Relaxed structures from a DFT study of gaseous TeH(OEt); name: ethoxohydridotellurium

They can include metastable forms and fragments. An ion may have rearranged or come apart. Learned potentials proposed many of the starting structures.

The neutral form of TeH(OEt) (2 C, 6 H, 1 O and 1 Te atoms, singlet), relaxed in ωB97X-D3(BJ):
10
pbc="F F F"
Te 2.209 0.727 1.563
H 3.182 0.357 0.27
C -1.343 -0.004 -0.585
C -0.037 -0.339 0.107
O 0.571 0.885 0.518
H -1.834 -0.92 -0.924
H -1.162 0.636 -1.451
H -2.013 0.52 0.1
H 0.636 -0.875 -0.576
H -0.209 -0.986 0.976

The cation of TeH(OEt) (2 C, 6 H, 1 O and 1 Te atoms, charge +1, doublet), relaxed in ωB97X-D3(BJ):
10
pbc="F F F"
Te -0.68 -0.627 2.378
H 0.389 -1.708 1.699
C 0.728 0.647 -0.593
C -0.59 -0.085 -0.513
O -1.239 0.168 0.783
H 1.45 0.259 0.133
H 1.154 0.503 -1.589
H 0.591 1.717 -0.428
H -1.319 0.292 -1.23
H -0.485 -1.165 -0.639

The anion of TeH(OEt) (2 C, 6 H, 1 O and 1 Te atoms, charge -1, doublet), relaxed in ωB97X-D3(BJ):
10
pbc="F F F"
Te 2.538 0.697 1.711
H 2.967 0.144 0.21
C -1.354 -0.033 -0.618
C -0.03 -0.214 0.131
O 0.454 1.001 0.562
H -1.752 -0.995 -0.97
H -1.208 0.624 -1.482
H -2.095 0.435 0.038
H 0.679 -0.734 -0.551
H -0.199 -0.924 0.968
